Relaxed surfaces of PbAs2Te4 (C2/c)

Miller indices refer to the conventional cell with roughly a = 14.8 Å, b = 8.5 Å, c = 7.4 Å, beta = 109.5°. A slab's termination, or an adsorbate's site, needn't be the most stable one. Unless it was free, the lattice is the bulk crystal's, which may come from another functional.

A (111) slab (12 As, 6 Pb and 24 Te atoms), relaxed in r2SCAN+rVV10:
42
Lattice="8.6569 0 0 2.0557 11.0044 0 0 0 28.7762" pbc="T T F"
Te 6.241 0.113 7.337
Pb 1.712 9.036 7.97
As 6.265 8.479 8.328
Te 8.317 6.843 8.535
Te 4.311 6.594 8.574
Te 4.259 2.758 9.429
As 6.164 4.605 9.585
As 6.208 0.898 9.813
Te 8.3 2.626 9.898
Te 6.307 9.61 10.735
Te 10.355 9.726 10.919
As 8.437 7.917 11.339
Pb 3.964 7.494 11.484
Te 1.56 5.524 11.946
Te 6.268 5.389 12.126
As 8.236 2.903 12.639
Pb 3.966 3.356 12.634
Te 6.235 1.201 13.175
Te 1.597 1.216 13.284
Te 8.196 8.248 14.087
As 10.567 10.301 14.294
As 1.439 6.346 14.482
Te 3.81 8.398 14.689
Te 8.353 4.426 15.493
Te 3.716 4.442 15.601
Pb 5.984 2.286 16.142
As 1.714 2.74 16.137
Te 3.682 0.253 16.65
Te 8.39 0.119 16.83
Pb 8.042 9.153 17.293
As 3.569 8.73 17.437
Te 1.651 6.92 17.857
Te 5.699 7.037 18.041
Te 1.65 3.016 18.878
As 3.743 4.745 18.963
As 3.786 1.038 19.191
Te 5.691 2.884 19.347
Te 3.689 9.803 20.241
Te 7.695 10.053 20.202
As 5.741 8.167 20.448
Pb 1.637 7.611 20.806
Te 3.709 5.53 21.439

A (100) slab (8 As, 4 Pb and 16 Te atoms), relaxed in r2SCAN+rVV10:
28
Lattice="7.4856 0 0 0 8.324 0 0 0 28.9186" pbc="T T F"
Pb 5.598 7.282 7.454
Te 0.554 7.317 9.142
Te 4.398 1.091 9.195
Te 4.305 5.208 9.227
Te 0.387 3.192 9.282
As 6.977 0.936 10.65
As 3.505 7.449 10.798
As 6.483 5.067 10.917
As 2.435 3.241 11.081
Te 1.728 1 12.402
Te 5.352 3.108 12.459
Te 5.55 7.398 12.494
Te 1.536 5.288 12.552
Pb 4.193 5.212 14.435
Pb 0.308 3.112 14.483
Te 6.437 0.926 16.425
Te 2.966 3.036 16.367
Te 6.635 5.216 16.459
Te 2.774 7.324 16.517
As 2.067 5.083 17.838
As 5.505 3.257 18.001
As 0.997 0.875 18.121
As 5.01 7.388 18.268
Te 4.115 5.132 19.637
Te 0.196 3.116 19.692
Te 0.103 7.233 19.724
Te 3.948 1.007 19.776
Pb 6.389 1.042 21.465

A (110) slab (8 As, 4 Pb and 16 Te atoms), relaxed in r2SCAN+rVV10:
28
Lattice="7.4856 0 0 2.2508 8.3591 0 0 0 28.5591" pbc="T T F"
Te 1.77 0.206 7.358
As 3.836 1.415 8.36
Te 6.787 3.177 8.673
Te 7.8 7.754 8.861
As 0.285 0.868 9.539
Pb 1.889 4.769 9.712
Te 4.393 6.54 10.723
Te 2.916 2.034 10.78
Pb 5.643 3.68 11.46
As 7.225 7.776 11.82
Te 8.25 5.372 12.466
Te 6.976 0.963 12.604
As 3.456 6.813 13.159
Te 5.64 8.144 14.191
Te 4.096 4.36 14.368
As 6.281 5.691 15.4
Te 7.995 3.181 15.955
Te 8.972 7.131 16.093
As 2.511 4.728 16.739
Pb 1.842 0.465 17.099
Te 4.569 2.11 17.78
Te 5.344 5.964 17.837
Pb 7.848 7.734 18.847
As 7.201 3.276 19.02
Te 1.936 4.75 19.698
Te 0.699 0.967 19.886
As 3.649 2.729 20.199
Te 5.716 3.939 21.201
